Relaxed point defects in Sm3Cu3Sb4 (I-43d)

Each is one defect in a periodic cell, named by the atoms that it adds and removes. Nearby atoms may have rearranged, and its site needn't be the most stable one. Unless it was free, the lattice is the bulk crystal's, which may come from another functional.

One interstitial H atom (Cu18HSb24Sm18, charge +1), loosely relaxed in r2SCAN:
61
Lattice="0 0 -9.661 0 9.661 0 14.4915 4.8305 -4.8305" pbc="T T T"
Sb 13.704 8.882 -13.754
Sm 14.419 12.072 -13.371
Sb 11.281 12.829 -12.86
Sm 8.447 4.837 -12.102
Cu 13.285 4.795 -12.094
Sm 10.842 9.642 -12.088
Sb 11.323 6.462 -11.336
Sb 8.005 8.008 -11.331
Sm 14.484 7.227 -10.895
Sm 4.847 7.268 -10.934
Cu 9.66 12.078 -10.886
Sb 13.739 10.412 -10.455
Sb 5.604 4.062 -10.443
Sb 4.085 10.428 -10.439
Sm 2.402 3.551 -9.69
Cu 7.249 6.046 -9.672
Cu 12.096 8.442 -9.692
Cu 2.431 8.473 -9.679
Sm 7.256 10.85 -9.671
Sm 12.078 13.257 -9.683
Sb 0.755 0.756 -8.924
Sb 8.887 4.068 -8.918
H 4.083 5.598 -8.906
Sb 10.411 10.414 -8.92
Cu 4.866 2.435 -8.465
Sm 9.665 7.241 -8.482
Sb 12.845 6.47 -8.037
Sb 6.455 7.999 -8.022
Sb 3 6.652 -7.86
Cu 1.186 4.819 -7.288
Cu 10.872 4.829 -7.278
Sm 3.657 9.736 -7.258
Sm 13.253 9.651 -7.278
Sm 6.083 4.819 -7.243
Cu 8.446 9.634 -7.247
Sb 3.169 3.198 -6.504
Sb 6.496 11.306 -6.491
Sb 12.821 12.823 -6.507
Sm 9.658 12.071 -6.064
Cu 4.831 7.26 -6.035
Sb 8.91 5.587 -5.62
Sb 0.786 8.863 -5.628
Sb 10.418 8.879 -5.616
Cu 7.26 3.627 -4.851
Cu 2.416 1.213 -4.835
Sm 2.405 5.978 -4.778
Sm 12.071 6.025 -4.85
Sm 7.246 8.442 -4.838
Cu 12.063 10.842 -4.843
Sb 5.58 5.595 -4.087
Sb 4.054 8.901 -4.084
Sm 4.83 2.415 -3.652
Cu 0.02 7.219 -3.63
Cu 9.673 7.234 -3.645
Sb 1.635 3.167 -3.19
Sb 8.004 11.315 -3.2
Cu 3.626 4.808 -2.403
Sm 1.187 9.648 -2.431
Cu 6.038 9.68 -2.449
Sb 1.67 6.472 -1.643
Cu 0 2.419 -1.226

One interstitial H atom (Cu18HSb24Sm18, charge -1), loosely relaxed in r2SCAN:
61
Lattice="0 0 -9.661 0 9.661 0 14.4915 4.8305 -4.8305" pbc="T T T"
Sb 13.681 8.904 -13.75
Sm 14.478 12.092 -13.316
Sb 11.274 12.829 -12.872
Sm 8.373 4.782 -12.091
Cu 13.252 4.826 -12.102
Sm 10.797 9.611 -12.111
Sb 11.295 6.464 -11.301
Sb 7.964 7.979 -11.3
Sm 4.811 7.231 -10.879
Sm 14.466 7.244 -10.875
Cu 9.651 12.068 -10.897
Sb 5.572 4.053 -10.425
Sb 4.066 10.418 -10.422
Sb 13.711 10.45 -10.448
Sm 2.395 3.614 -9.664
Cu 7.229 6.02 -9.65
Cu 2.409 8.465 -9.683
Cu 12.067 8.483 -9.678
Sm 7.232 10.85 -9.665
Sm 12.077 13.288 -9.668
Sb 0.74 0.787 -8.906
Sb 8.867 4.05 -8.92
Sb 10.389 10.418 -8.936
Sm 9.653 7.24 -8.451
Cu 4.833 2.406 -8.449
Sb 3.157 6.48 -8.031
Sb 12.83 6.513 -8.029
Sb 6.445 7.989 -8.015
Cu 1.173 4.838 -7.274
Cu 10.863 4.832 -7.27
Sm 3.587 9.663 -7.262
Sm 6.018 4.807 -7.238
Cu 8.439 9.615 -7.228
Sm 13.199 9.75 -7.245
Sb 3.157 3.186 -6.499
Sb 6.474 11.265 -6.489
Sb 12.991 13.025 -6.513
H 11.541 10.824 -6.349
Cu 14.483 7.292 -6.059
Sm 9.718 12.038 -6.113
Cu 4.808 7.24 -6.046
Sb 8.871 5.544 -5.597
Sb 0.768 8.911 -5.629
Sb 10.283 8.747 -5.508
Cu 2.425 1.234 -4.852
Cu 7.255 3.555 -4.862
Sm 12.055 6.06 -4.854
Sm 2.391 6.033 -4.84
Sm 7.199 8.364 -4.817
Cu 12.061 10.86 -4.796
Sb 5.557 5.558 -4.077
Sb 4.026 8.897 -4.088
Sm 4.823 2.403 -3.63
Cu 9.592 7.135 -3.569
Cu 0.022 7.261 -3.644
Sb 1.625 3.19 -3.199
Sb 7.994 11.271 -3.187
Cu 3.597 4.816 -2.414
Sm 1.212 9.708 -2.438
Cu 6.008 9.652 -2.439
Sb 1.637 6.485 -1.666

One interstitial H atom (Cu18HSb24Sm18, atomic moments summing to 0.6 μB), relaxed in r2SCAN:
61
Lattice="0 0 -9.661 0 9.661 0 14.4915 4.8305 -4.8305" pbc="T T T"
Sb 13.681 8.898 -13.753
Sm 14.484 12.081 -13.304
Sb 11.273 12.819 -12.876
Sm 8.383 4.8 -12.084
Cu 13.255 4.81 -12.101
Sm 10.806 9.622 -12.085
Sb 11.3 6.457 -11.312
Sb 7.97 7.991 -11.304
Sm 4.812 7.238 -10.877
Sm 14.471 7.237 -10.889
Cu 9.649 12.068 -10.892
Sb 5.575 4.054 -10.424
Sb 4.066 10.422 -10.429
Sb 13.718 10.433 -10.446
Sm 2.402 3.613 -9.666
Cu 2.416 8.462 -9.674
Cu 12.08 8.454 -9.678
Sm 7.226 10.853 -9.665
Sm 12.065 13.271 -9.683
Cu 7.23 6.027 -9.645
Sb 0.745 0.773 -8.905
Sb 8.863 4.054 -8.918
Sb 10.394 10.412 -8.921
Sm 9.649 7.236 -8.473
Cu 4.832 2.405 -8.449
Sb 3.16 6.479 -8.026
Sb 12.839 6.482 -8.023
Sb 6.447 8.001 -8.014
Cu 1.177 4.83 -7.276
Cu 10.853 4.83 -7.274
Sm 3.587 9.662 -7.258
Sm 13.251 9.688 -7.271
Sm 5.999 4.818 -7.244
Cu 8.438 9.623 -7.234
Sb 3.15 3.177 -6.496
Sb 6.474 11.284 -6.485
Sb 12.919 12.976 -6.515
H 11.559 10.858 -6.347
Sm 9.651 12.07 -6.089
Cu 4.812 7.251 -6.044
Cu 14.489 7.274 -6.048
Sb 8.879 5.579 -5.606
Sb 0.752 8.898 -5.618
Sb 10.319 8.762 -5.549
Cu 7.233 3.604 -4.853
Cu 2.413 1.222 -4.84
Sm 2.393 6.027 -4.84
Sm 12.057 6.046 -4.842
Sm 7.198 8.408 -4.819
Cu 12.057 10.851 -4.83
Sb 5.554 5.582 -4.076
Sb 4.028 8.895 -4.08
Sm 4.814 2.41 -3.635
Cu 9.611 7.17 -3.58
Cu 0.012 7.251 -3.634
Sb 1.625 3.182 -3.192
Sb 7.99 11.293 -3.197
Cu 3.601 4.814 -2.412
Sm 1.223 9.684 -2.429
Cu 6.009 9.664 -2.438
Sb 1.646 6.479 -1.66

One interstitial Cl atom (ClCu18Sb24Sm18, charge +1), loosely relaxed in r2SCAN:
61
Lattice="0 0 -9.661 0 9.661 0 14.4915 4.8305 -4.8305" pbc="T T T"
Sb 13.751 8.876 -13.783
Sb 11.281 12.806 -12.87
Cu 13.274 4.769 -12.105
Sm 8.64 5.059 -12.074
Sm 11.002 9.634 -12.136
Sb 11.389 6.481 -11.349
Sb 7.995 8.072 -11.346
Sm 4.821 7.265 -10.928
Cu 9.641 12.148 -10.841
Sb 13.765 10.404 -10.48
Sb 5.58 4.068 -10.418
Sb 4.047 10.405 -10.412
Sm 2.414 3.56 -9.707
Cu 7.244 6.047 -9.69
Cu 2.432 8.425 -9.695
Cu 12.123 8.44 -9.693
Sm 12.085 13.247 -9.688
Sm 7.24 10.667 -9.444
Sb 10.426 10.406 -8.969
Sb 0.762 0.716 -8.918
Sb 8.905 4.097 -8.892
Sm 0.008 7.222 -8.502
Sm 9.704 7.222 -8.518
Cu 4.862 2.392 -8.44
Sb 12.877 6.445 -8.066
Sb 3.195 6.454 -8.066
Sb 6.464 7.954 -8.022
Cu 1.225 4.819 -7.313
Cu 10.896 4.834 -7.297
Sm 3.583 9.643 -7.281
Sm 13.312 9.638 -7.308
Sm 6.06 4.823 -7.232
Cu 8.523 9.54 -7.217
Sb 3.143 3.167 -6.555
Sb 12.861 12.824 -6.538
Sb 6.514 11.317 -6.415
Sm 9.733 12.045 -6.161
Sm 0.003 2.392 -6.1
Cu 4.809 7.256 -6.076
Sb 10.599 8.77 -5.748
Sb 8.953 5.556 -5.608
Sb 0.752 8.845 -5.641
Cu 2.333 1.17 -4.891
Sm 2.41 6.042 -4.874
Sm 12.134 5.978 -4.883
Sm 7.275 8.316 -4.878
Cu 12.139 10.853 -4.903
Cu 7.226 3.696 -4.791
Sb 5.544 5.63 -4.114
Sb 4.062 8.916 -4.112
Cl 8.792 10.522 -3.971
Sm 4.608 2.448 -3.857
Cu 0.026 7.216 -3.661
Cu 9.794 7.282 -3.699
Sb 1.599 3.169 -3.211
Sb 7.298 12.009 -2.487
Cu 3.623 4.811 -2.435
Sm 1.197 9.619 -2.447
Cu 5.965 9.708 -2.408
Sb 1.666 6.449 -1.686
Cu 0.023 2.38 -1.236

One interstitial Mg atom (Cu18MgSb24Sm18, charge +2), loosely relaxed in r2SCAN:
61
Lattice="0 0 -9.661 0 9.661 0 14.4915 4.8305 -4.8305" pbc="T T T"
Sb 13.73 8.905 -13.752
Sm 14.469 12.061 -13.322
Sb 11.229 12.804 -12.883
Cu 13.267 4.783 -12.083
Sm 8.497 4.967 -12.106
Sm 11.171 9.608 -11.929
Sb 11.343 6.47 -11.332
Sb 7.997 8.079 -11.35
Sm 4.8 7.253 -10.885
Cu 9.67 12.077 -10.877
Sb 5.576 4.078 -10.411
Sb 4.055 10.412 -10.425
Sb 13.795 10.432 -10.422
Sm 2.416 3.605 -9.665
Cu 7.211 6.067 -9.689
Cu 2.411 8.453 -9.68
Sm 12.086 13.274 -9.695
Cu 12.162 8.437 -9.599
Sm 7.207 10.774 -9.54
Sb 8.869 4.136 -9.005
Sb 0.749 0.743 -8.894
Sb 10.409 10.423 -8.929
Sm 9.635 7.266 -8.565
Cu 4.845 2.386 -8.439
Sb 3.147 6.476 -8.049
Sb 12.896 6.492 -8.028
Sb 6.448 7.986 -8.029
Cu 10.902 4.963 -7.357
Cu 1.216 4.83 -7.275
Sm 6.013 4.806 -7.258
Sm 3.57 9.651 -7.271
Sm 13.385 9.691 -7.261
Cu 8.48 9.604 -7.094
Sb 3.164 3.163 -6.496
Sm 9.708 12.305 -6.462
Sb 12.84 12.847 -6.519
Sb 6.523 11.283 -6.411
Sm 0.019 2.391 -6.075
Cu 4.747 7.206 -6.093
Sb 10.634 8.706 -5.782
Sb 8.919 5.615 -5.609
Sb 0.755 8.878 -5.624
Cu 7.29 3.625 -4.864
Sm 7.052 8.154 -4.86
Cu 11.959 10.874 -4.886
Cu 2.383 1.187 -4.846
Sm 12.11 5.933 -4.831
Sm 2.405 6.028 -4.836
Mg 9.137 10.283 -4.392
Sb 5.54 5.544 -4.089
Sb 4.019 8.894 -4.078
Sm 4.71 2.429 -3.691
Cu 9.719 7.39 -3.656
Cu 0.034 7.269 -3.64
Sb 1.621 3.168 -3.172
Sb 7.671 11.628 -2.847
Cu 3.607 4.811 -2.408
Sm 1.185 9.654 -2.421
Cu 5.989 9.651 -2.441
Sb 1.662 6.482 -1.665
Cu 0.003 2.41 -1.188

One interstitial Ag atom (AgCu18Sb24Sm18, charge +1), loosely relaxed in r2SCAN:
61
Lattice="0 0 -9.661 0 9.661 0 14.4915 4.8305 -4.8305" pbc="T T T"
Sb 13.713 8.893 -13.741
Sm 14.469 12.058 -13.319
Sb 11.258 12.804 -12.872
Cu 13.275 4.776 -12.075
Sm 8.458 4.928 -12.109
Sm 11.079 9.634 -11.913
Sb 11.345 6.47 -11.333
Sb 7.996 8.049 -11.349
Sm 4.806 7.256 -10.873
Cu 9.65 12.099 -10.876
Sb 5.575 4.069 -10.425
Sb 4.056 10.427 -10.424
Sb 13.786 10.44 -10.422
Sm 2.405 3.612 -9.663
Cu 7.208 6.053 -9.685
Cu 2.416 8.465 -9.667
Sm 12.071 13.276 -9.686
Cu 12.159 8.448 -9.604
Sm 7.219 10.828 -9.587
Sb 8.864 4.115 -8.972
Sb 0.751 0.748 -8.888
Sb 10.408 10.451 -8.901
Sm 9.636 7.256 -8.602
Cu 4.838 2.408 -8.438
Sb 3.145 6.483 -8.042
Sb 12.886 6.472 -8.039
Sb 6.452 8.008 -8.034
Cu 1.206 4.828 -7.272
Sm 5.994 4.832 -7.256
Cu 10.876 4.934 -7.343
Sm 3.577 9.671 -7.264
Sm 13.393 9.692 -7.267
Cu 8.486 9.613 -7.163
Sb 3.158 3.174 -6.489
Sb 12.818 12.836 -6.51
Sb 6.493 11.293 -6.448
Sm 9.651 12.282 -6.3
Sm 0.011 2.399 -6.069
Cu 4.748 7.239 -6.083
Cu 14.484 7.239 -6.023
Sb 10.704 8.616 -5.876
Sb 8.894 5.636 -5.609
Sb 0.761 8.892 -5.61
Cu 7.241 3.655 -4.862
Sm 7.068 8.267 -4.852
Cu 12.009 10.841 -4.881
Cu 2.396 1.213 -4.828
Sm 12.11 5.906 -4.828
Sm 2.398 6.037 -4.835
Ag 9.271 10.116 -4.443
Sb 5.535 5.579 -4.089
Sb 4.014 8.91 -4.065
Sm 4.749 2.438 -3.658
Cu 9.723 7.331 -3.667
Cu 0.025 7.28 -3.634
Sb 1.624 3.175 -3.169
Sb 7.769 11.539 -2.974
Cu 3.601 4.825 -2.406
Sm 1.183 9.662 -2.413
Cu 5.993 9.67 -2.422
Sb 1.66 6.492 -1.657

One interstitial C atom (CCu18Sb24Sm18, charge +2), loosely relaxed in r2SCAN:
61
Lattice="0 0 -9.661 0 9.661 0 14.4915 4.8305 -4.8305" pbc="T T T"
Sb 13.722 8.891 -13.714
Sb 11.318 12.818 -12.836
Sm 8.442 4.86 -12.11
Cu 13.3 4.8 -12.041
Sm 10.982 9.643 -12.012
Sb 11.349 6.47 -11.28
Sb 8.025 8.021 -11.319
Sm 4.821 7.235 -10.902
Cu 9.663 12.06 -10.913
Sb 5.62 4.04 -10.466
Sb 4.079 10.408 -10.44
Sb 13.751 10.421 -10.414
Sm 2.403 3.633 -9.679
Cu 7.252 6.058 -9.685
Cu 2.435 8.45 -9.675
Sm 7.243 10.827 -9.676
Cu 12.101 8.463 -9.618
Sm 12.075 13.282 -9.646
Sb 0.761 0.764 -8.891
Sb 8.874 4.076 -8.948
Sb 10.413 10.439 -8.878
Cu 4.827 2.419 -8.519
Sm 9.633 7.263 -8.486
Sm 0.039 7.254 -8.445
Sb 3.187 6.467 -8.036
Sb 12.815 6.536 -7.977
Sb 6.469 8.035 -7.991
Sm 6.03 4.862 -7.288
Cu 10.869 4.918 -7.29
Sm 3.571 9.651 -7.264
Cu 1.224 4.826 -7.244
Sm 13.344 9.717 -7.249
Cu 8.395 9.711 -7.101
Sb 3.214 3.15 -6.492
Sb 6.359 11.373 -6.501
Sb 12.871 12.864 -6.499
Cu 4.793 7.238 -6.051
Sm 9.74 12.191 -6.109
Sm 0.008 2.408 -6.021
Cu 14.474 7.266 -6.016
Sb 8.911 5.615 -5.599
Sb 0.769 8.891 -5.586
Sb 10.482 8.945 -5.493
C 8.685 10.199 -5.138
Cu 7.246 3.638 -4.876
Cu 2.41 1.202 -4.82
Sm 12.1 5.933 -4.782
Sm 2.422 6.016 -4.825
Sm 7.162 8.286 -4.783
Cu 12.162 10.903 -4.829
Sb 5.562 5.527 -4.091
Sb 4.03 8.882 -4.072
Sm 4.791 2.388 -3.645
Cu 9.731 7.228 -3.595
Cu 0.037 7.252 -3.633
Sb 7.957 11.302 -3.309
Sb 1.632 3.168 -3.163
Cu 3.621 4.792 -2.415
Sm 1.188 9.662 -2.399
Cu 6.03 9.657 -2.449
Sb 1.673 6.473 -1.665

One interstitial C atom (CCu18Sb24Sm18, charge +4), loosely relaxed in r2SCAN:
61
Lattice="0 0 -9.661 0 9.661 0 14.4915 4.8305 -4.8305" pbc="T T T"
Sb 13.757 8.904 -13.759
Sb 11.165 12.716 -12.873
C 14.478 4.919 -12.273
Sm 8.373 4.842 -12.102
Sm 10.855 9.656 -12.069
Cu 12.677 4.823 -11.958
Sb 8.013 8.019 -11.33
Sb 11.121 6.574 -11.216
Sm 14.434 7.16 -10.953
Sm 4.904 7.256 -10.986
Cu 9.618 12.068 -10.861
Sb 4.141 10.439 -10.489
Sb 13.764 10.43 -10.456
Sb 5.62 4.111 -10.442
Cu 2.56 8.413 -9.767
Sm 2.48 3.755 -9.711
Cu 7.272 6.07 -9.673
Sm 7.262 10.855 -9.671
Cu 12.106 8.467 -9.646
Sm 11.982 13.142 -9.542
Sb 1.15 0.816 -9.062
Sb 8.887 4.098 -8.924
Sb 10.41 10.405 -8.895
Cu 4.884 2.458 -8.512
Sm 0.021 7.386 -8.527
Sm 9.657 7.257 -8.384
Sb 3.157 6.546 -8.014
Sb 12.859 6.505 -7.999
Sb 6.511 7.998 -8.023
Cu 1.182 4.87 -7.309
Sm 6.068 4.853 -7.282
Sm 3.802 9.691 -7.324
Sm 13.302 9.676 -7.268
Cu 10.902 4.845 -7.243
Cu 8.445 9.655 -7.23
Sb 3.137 3.16 -6.58
Sb 6.519 11.357 -6.534
Sb 12.879 12.848 -6.454
Cu 4.846 7.266 -6.062
Sm 9.673 12.077 -6.094
Sb 8.954 5.58 -5.578
Sb 0.918 8.92 -5.61
Sb 10.427 8.912 -5.582
Cu 2.492 1.263 -4.887
Cu 7.281 3.632 -4.881
Sm 2.452 5.957 -4.879
Sm 12.106 6.083 -4.837
Sm 7.261 8.433 -4.841
Cu 12.104 10.848 -4.837
Sb 5.599 5.586 -4.134
Sb 4.094 8.946 -4.146
Sm 4.866 2.447 -3.652
Cu 0.021 7.231 -3.667
Cu 9.672 7.234 -3.641
Sb 1.666 3.166 -3.207
Sb 8.009 11.341 -3.205
Cu 3.661 4.837 -2.456
Sm 1.265 9.697 -2.494
Cu 6.079 9.688 -2.467
Sb 1.702 6.529 -1.744
Cu 0.048 2.447 -1.22

One interstitial C atom (CCu18Sb24Sm18), loosely relaxed in r2SCAN:
61
Lattice="0 0 -9.661 0 9.661 0 14.4915 4.8305 -4.8305" pbc="T T T"
Sb 13.683 8.882 -13.787
Sm 14.442 12.04 -13.33
Sb 11.269 12.814 -12.864
Cu 13.25 4.812 -12.122
Sm 10.852 9.639 -12.106
Sm 8.395 4.807 -12.048
Sb 11.302 6.482 -11.301
Sb 7.992 8.011 -11.24
Sm 4.823 7.227 -10.852
Sm 14.471 7.235 -10.887
Cu 9.683 12.073 -10.815
Sb 13.724 10.448 -10.457
Sb 5.569 4.061 -10.399
Sb 4.074 10.409 -10.41
Sm 2.394 3.578 -9.672
Cu 2.405 8.435 -9.682
Cu 12.071 8.486 -9.672
Sm 12.11 13.38 -9.688
Cu 7.238 6.028 -9.618
Sm 7.22 10.889 -9.62
Sb 0.707 0.713 -8.946
Sb 8.872 4.065 -8.879
Sb 10.438 10.412 -8.803
Cu 4.828 2.407 -8.434
Sm 9.645 7.255 -8.415
Sb 3.15 6.465 -8.026
Sb 12.832 6.499 -8.035
Sb 6.435 7.991 -7.984
Cu 1.17 4.811 -7.295
Sm 3.59 9.645 -7.266
Sm 13.401 9.639 -7.298
Sm 6.002 4.818 -7.208
Cu 10.827 4.9 -7.249
Cu 8.404 9.624 -7.207
C 11.577 11.131 -6.952
Sb 12.837 12.924 -6.62
Sb 3.151 3.171 -6.505
Sb 6.443 11.277 -6.447
Cu 4.8 7.242 -6.023
Sm 9.559 12.093 -5.999
Sb 0.789 8.911 -5.661
Sb 8.846 5.595 -5.562
Sb 10.274 8.778 -5.514
Cu 2.444 1.218 -4.868
Cu 11.925 10.753 -4.904
Cu 7.196 3.602 -4.778
Sm 2.4 5.992 -4.85
Sm 12.004 6.071 -4.84
Sm 7.188 8.387 -4.777
Sb 4.042 8.896 -4.068
Sb 5.543 5.583 -4.045
Cu 0.079 7.302 -3.682
Sm 4.829 2.395 -3.606
Cu 9.589 7.194 -3.538
Sb 1.673 3.129 -3.199
Sb 8.006 11.292 -3.116
Sm 1.284 9.662 -2.476
Cu 3.6 4.812 -2.403
Cu 6.026 9.661 -2.388
Sb 1.664 6.474 -1.672
Cu 0.002 2.357 -1.234

One interstitial C atom (CCu18Sb24Sm18, charge +1, atomic moments summing to 0.6 μB), loosely relaxed in r2SCAN:
61
Lattice="0 0 -9.661 0 9.661 0 14.4915 4.8305 -4.8305" pbc="T T T"
Sb 13.737 8.902 -13.713
Sb 11.32 12.82 -12.837
Sm 8.435 4.835 -12.108
Cu 13.307 4.799 -12.041
Sm 10.958 9.638 -12.039
Sb 11.351 6.455 -11.273
Sb 8.021 8.009 -11.319
Sm 4.827 7.236 -10.906
Cu 9.661 12.063 -10.906
Sb 5.607 4.045 -10.466
Sb 4.08 10.416 -10.455
Sb 13.743 10.434 -10.422
Sm 2.405 3.636 -9.671
Cu 7.243 6.046 -9.678
Cu 2.439 8.461 -9.675
Cu 12.093 8.468 -9.628
Sm 7.246 10.836 -9.642
Sm 12.074 13.28 -9.648
Sb 0.761 0.769 -8.892
Sb 8.876 4.078 -8.941
Sb 10.406 10.437 -8.881
Cu 4.815 2.428 -8.514
Sm 9.631 7.268 -8.48
Sm 0.039 7.253 -8.446
Sb 3.18 6.478 -8.033
Sb 12.816 6.535 -7.976
Sb 6.469 8.028 -7.995
Sm 6.004 4.852 -7.281
Cu 10.864 4.913 -7.28
Sm 3.589 9.672 -7.265
Sm 13.334 9.715 -7.251
Cu 1.215 4.831 -7.245
Cu 8.397 9.711 -7.12
Sb 3.181 3.172 -6.499
Sb 6.373 11.381 -6.533
Sb 12.866 12.868 -6.494
Cu 4.792 7.242 -6.051
Sm 9.723 12.163 -6.096
Sm -0.001 2.421 -6.025
Cu 14.479 7.271 -6.02
Sb 8.907 5.607 -5.597
Sb 0.776 8.896 -5.585
Sb 10.51 8.897 -5.485
C 8.724 10.161 -5.123
Cu 7.248 3.624 -4.874
Cu 2.41 1.215 -4.825
Sm 12.106 5.949 -4.778
Sm 2.419 6.019 -4.83
Sm 7.176 8.302 -4.797
Cu 12.17 10.897 -4.83
Sb 5.555 5.53 -4.085
Sb 4.031 8.887 -4.072
Sm 4.803 2.392 -3.662
Cu 9.73 7.192 -3.581
Cu 0.035 7.256 -3.633
Sb 7.985 11.284 -3.284
Sb 1.63 3.175 -3.173
Cu 3.614 4.8 -2.416
Sm 1.193 9.668 -2.403
Cu 6.043 9.664 -2.449
Sb 1.668 6.482 -1.663

One interstitial C atom (CCu18Sb24Sm18, charge +3, atomic moments summing to 0.6 μB), loosely relaxed in r2SCAN:
61
Lattice="0 0 -9.661 0 9.661 0 14.4915 4.8305 -4.8305" pbc="T T T"
Sb 13.748 8.897 -13.753
Sb 11.146 12.706 -12.877
C 14.447 4.945 -12.244
Sm 8.378 4.844 -12.1
Sm 10.835 9.655 -12.069
Cu 12.642 4.831 -11.988
Sb 8.012 8.029 -11.337
Sb 11.122 6.589 -11.208
Sm 4.891 7.252 -10.966
Sm 14.429 7.146 -10.946
Cu 9.611 12.066 -10.852
Sb 4.132 10.441 -10.496
Sb 13.771 10.437 -10.462
Sb 5.63 4.094 -10.449
Cu 2.55 8.42 -9.761
Sm 2.478 3.735 -9.715
Cu 7.272 6.073 -9.671
Sm 7.257 10.843 -9.669
Cu 12.109 8.489 -9.642
Sm 11.993 13.162 -9.555
Sb 1.136 0.808 -9.05
Sb 8.886 4.096 -8.921
Sb 10.416 10.419 -8.892
Cu 4.885 2.452 -8.512
Sm 0.017 7.392 -8.495
Sm 9.662 7.265 -8.39
Sb 3.174 6.519 -8.039
Sb 12.873 6.49 -8.022
Sb 6.506 8.008 -8.024
Sm 6.056 4.846 -7.28
Cu 1.187 4.862 -7.308
Sm 3.793 9.683 -7.321
Sm 13.332 9.677 -7.262
Cu 10.902 4.85 -7.247
Cu 8.457 9.655 -7.231
Sb 3.151 3.17 -6.572
Sb 6.515 11.342 -6.524
Sb 12.878 12.847 -6.457
Cu 4.852 7.26 -6.068
Sm 9.665 12.081 -6.096
Sb 8.949 5.585 -5.586
Sb 0.991 8.911 -5.63
Sb 10.443 8.905 -5.59
Cu 2.501 1.268 -4.88
Cu 7.279 3.635 -4.881
Sm 2.461 5.966 -4.88
Sm 12.102 6.101 -4.848
Sm 7.26 8.439 -4.847
Cu 12.106 10.849 -4.838
Sb 5.605 5.595 -4.128
Sb 4.088 8.931 -4.132
Sm 4.867 2.448 -3.655
Cu 0.029 7.248 -3.684
Cu 9.671 7.238 -3.64
Sb 1.67 3.169 -3.206
Sb 8.012 11.338 -3.21
Cu 3.664 4.835 -2.454
Sm 1.253 9.687 -2.491
Cu 6.068 9.686 -2.464
Sb 1.696 6.523 -1.732
Cu 0.046 2.433 -1.215

One interstitial Zn atom (Cu18Sb24Sm18Zn, charge +2), loosely relaxed in r2SCAN:
61
Lattice="0 0 -9.661 0 9.661 0 14.4915 4.8305 -4.8305" pbc="T T T"
Sb 13.708 8.906 -13.739
Sm 14.469 12.067 -13.323
Sb 11.259 12.824 -12.856
Cu 13.279 4.792 -12.061
Sm 8.475 4.929 -12.111
Sm 11.071 9.646 -11.916
Sb 11.334 6.488 -11.332
Sb 7.991 8.05 -11.339
Sm 4.805 7.248 -10.884
Cu 9.656 12.1 -10.865
Sb 5.595 4.054 -10.441
Sb 4.064 10.418 -10.439
Sb 13.777 10.438 -10.426
Sm 2.41 3.61 -9.667
Cu 7.21 6.052 -9.684
Cu 2.418 8.457 -9.683
Sm 12.077 13.286 -9.673
Cu 12.148 8.451 -9.598
Sm 7.226 10.809 -9.59
Sb 8.863 4.111 -8.971
Sb 0.754 0.75 -8.894
Sb 10.408 10.443 -8.89
Sm 9.628 7.253 -8.593
Cu 4.844 2.391 -8.456
Sb 3.153 6.477 -8.049
Sb 12.87 6.49 -8.016
Sb 6.46 8.004 -8.025
Cu 1.206 4.837 -7.276
Sm 5.993 4.819 -7.266
Cu 10.875 4.94 -7.327
Sm 3.576 9.658 -7.274
Sm 13.407 9.702 -7.267
Cu 8.483 9.63 -7.099
Sb 3.167 3.17 -6.496
Sb 6.487 11.295 -6.452
Sb 12.818 12.837 -6.504
Sm 9.656 12.286 -6.301
Sm 0.013 2.407 -6.064
Cu 4.756 7.225 -6.085
Cu 14.484 7.247 -6.014
Sb 10.67 8.666 -5.823
Sb 8.899 5.637 -5.606
Sb 0.758 8.89 -5.611
Cu 7.249 3.651 -4.865
Cu 11.952 10.861 -4.861
Cu 2.393 1.202 -4.84
Sm 12.113 5.908 -4.811
Sm 2.402 6.027 -4.839
Sm 7.061 8.244 -4.846
Zn 9.253 10.102 -4.47
Sb 5.545 5.567 -4.09
Sb 4.012 8.898 -4.073
Sm 4.752 2.422 -3.677
Cu 9.702 7.381 -3.661
Cu 0.029 7.275 -3.638
Sb 1.629 3.17 -3.174
Sb 7.825 11.502 -3.018
Cu 3.612 4.811 -2.412
Sm 1.179 9.663 -2.416
Cu 6.002 9.667 -2.438
Sb 1.664 6.485 -1.665

One interstitial Zn atom (Cu18Sb24Sm18Zn), loosely relaxed in r2SCAN:
61
Lattice="0 0 -9.661 0 9.661 0 14.4915 4.8305 -4.8305" pbc="T T T"
Sb 13.699 8.906 -13.737
Sm 14.467 12.072 -13.331
Sb 11.263 12.824 -12.86
Cu 13.27 4.798 -12.057
Sm 8.452 4.921 -12.109
Sm 11.003 9.652 -11.955
Sb 11.317 6.497 -11.349
Sb 7.985 8.024 -11.314
Sm 4.81 7.245 -10.866
Cu 9.649 12.094 -10.88
Sb 5.596 4.046 -10.44
Sb 4.055 10.417 -10.416
Sb 13.747 10.442 -10.432
Sm 2.413 3.622 -9.656
Cu 7.197 6.042 -9.681
Cu 2.411 8.462 -9.671
Sm 12.08 13.285 -9.663
Cu 12.129 8.463 -9.614
Sm 7.246 10.807 -9.592
Sb 8.849 4.095 -8.986
Sb 0.764 0.753 -8.879
Sb 10.412 10.443 -8.894
Sm 9.637 7.257 -8.603
Cu 4.836 2.392 -8.447
Sb 3.152 6.484 -8.04
Sb 12.873 6.495 -8.03
Sb 6.463 7.992 -8.012
Cu 1.195 4.843 -7.273
Sm 6.007 4.814 -7.254
Cu 10.865 4.948 -7.338
Sm 13.413 9.703 -7.28
Sm 3.577 9.655 -7.249
Cu 8.494 9.626 -7.1
Sb 3.18 3.185 -6.496
Sb 6.481 11.304 -6.453
Sb 12.854 12.842 -6.508
Sm 9.711 12.299 -6.277
Sm 0.009 2.418 -6.075
Cu 4.766 7.214 -6.063
Cu 14.488 7.244 -6.012
Sb 10.758 8.629 -5.864
Sb 8.884 5.643 -5.589
Sb 0.764 8.897 -5.623
Cu 11.961 10.849 -4.862
Cu 2.398 1.221 -4.846
Cu 7.244 3.639 -4.844
Sm 12.108 5.925 -4.814
Sm 2.401 6.023 -4.833
Sm 7.052 8.252 -4.811
Zn 9.246 10.085 -4.591
Sb 5.561 5.558 -4.062
Sb 3.994 8.9 -4.064
Sm 4.776 2.422 -3.658
Cu 0.036 7.288 -3.65
Cu 9.658 7.411 -3.667
Sb 1.632 3.17 -3.169
Sb 7.859 11.443 -3.04
Cu 3.605 4.817 -2.404
Sm 1.173 9.674 -2.415
Cu 5.993 9.66 -2.417
Sb 1.656 6.499 -1.663
